Relaxed surfaces of CaLiBi (F-43m)

Miller indices refer to the conventional cell with roughly a = 7.2 Å. A slab's termination, or an adsorbate's site, needn't be the most stable one. Unless it was free, the lattice is the bulk crystal's, which may come from another functional.

A (111) slab (4 Bi, 4 Ca and 4 Li atoms), relaxed in r2SCAN with the first 6 atoms held:
12
Lattice="5.1062 0 0 -2.5531 4.4221 0 0 0 29.6122" pbc="T T F"
Li 2.553 1.474 11.679
Bi 0 0 12.721
Ca 0 2.948 13.764
Li 0 0 15.848
Bi 0 2.948 16.891
Ca 2.553 1.474 17.933
Li 0 2.948 7.776
Bi 2.553 1.474 8.534
Ca 0 0 9.567
Li 0 2.948 19.901
Bi 2.553 1.474 21.131
Ca 0 0 22.013

A (110) slab (12 Bi, 12 Ca and 12 Li atoms), relaxed in r2SCAN:
36
Lattice="5.1062 0 0 0 14.4425 0 0 0 30.3386" pbc="T T F"
Bi 2.553 1.858 7.515
Ca 0 0.164 7.605
Li 0 3.521 7.765
Li 2.553 0.118 10.038
Bi 0 5.469 10.019
Bi 0 12.638 10.034
Ca 2.553 3.603 10.099
Ca 2.553 10.943 10.13
Li 2.553 6.89 10.325
Li 0 3.635 12.586
Ca 0 7.197 12.592
Bi 2.553 9.035 12.559
Li 0 10.828 12.62
Ca 0 14.44 12.628
Bi 2.553 1.78 12.654
Li 2.553 0.007 15.169
Ca 2.553 3.611 15.169
Bi 0 5.438 15.169
Li 2.553 7.166 15.169
Ca 2.553 10.805 15.169
Bi 0 12.593 15.169
Bi 2.553 1.78 17.685
Ca 0 7.197 17.747
Li 0 10.828 17.718
Ca 0 14.44 17.71
Li 0 3.635 17.753
Bi 2.553 9.035 17.78
Li 2.553 6.89 20.014
Ca 2.553 3.603 20.24
Ca 2.553 10.943 20.209
Li 2.553 0.118 20.3
Bi 0 5.469 20.32
Bi 0 12.638 20.305
Li 0 3.521 22.573
Ca 0 0.164 22.734
Bi 2.553 1.858 22.824

A (331) slab (9 Bi, 9 Ca and 9 Li atoms), relaxed in r2SCAN with the first 9 atoms held:
27
Lattice="5.1062 0 0 2.5531 11.1287 0 0 0 29.1017" pbc="T T F"
Li 5.106 4.686 12.48
Bi 2.553 2.929 12.894
Ca 5.106 1.171 13.308
Li 2.553 8.786 14.137
Bi 5.106 7.029 14.551
Ca 2.553 5.271 14.965
Li 2.553 1.757 15.793
Bi 0 0 16.208
Ca 5.106 9.372 16.622
Li 5.106 3.5 7.761
Bi 2.553 1.823 7.911
Ca 5.106 0.19 8.364
Li 2.553 7.379 9.513
Bi 5.106 5.905 9.563
Ca 2.553 4.117 10.002
Li 2.553 0.636 10.733
Bi 2.553 9.962 11.207
Ca 5.106 8.206 11.625
Li 5.106 5.881 17.398
Bi 2.553 4.16 17.945
Ca 5.106 2.354 18.25
Li 2.553 10.107 19.097
Bi 5.106 8.247 19.584
Ca 2.553 6.574 19.841
Li 2.553 2.633 20.525
Bi 5.106 1.246 21.192
Ca 5.106 10.663 21.512

A (211) slab (10 Bi, 10 Ca and 10 Li atoms), relaxed in r2SCAN with the first 12 atoms held:
30
Lattice="5.1062 0 0 0 12.5076 0 0 0 28.2863" pbc="T T F"
Ca 2.553 0 11.932
Li 2.553 6.254 11.932
Bi 2.553 9.381 11.932
Li 0 2.085 13.406
Bi 0 5.211 13.406
Ca 0 8.338 13.406
Bi 2.553 1.042 14.88
Ca 2.553 4.169 14.88
Li 2.553 10.423 14.88
Ca 0 0 16.354
Li 0 6.254 16.354
Bi 0 9.381 16.354
Li 0 6.297 7.742
Bi 0 9.436 7.734
Ca 2.553 11.372 8.292
Bi 2.553 5.047 8.919
Ca 2.553 8.086 9.035
Li 2.553 2.276 9.216
Bi 0 0.855 10.138
Ca 0 4.126 10.44
Li 0 10.258 10.5
Li 2.553 2.013 17.845
Bi 2.553 5.256 17.894
Ca 2.553 8.556 17.889
Ca 0 4.056 19.147
Bi 0 1.049 19.319
Li 0 9.549 20.032
Li 2.553 6.612 20.429
Ca 2.553 12.117 20.432
Bi 2.553 9.164 20.999
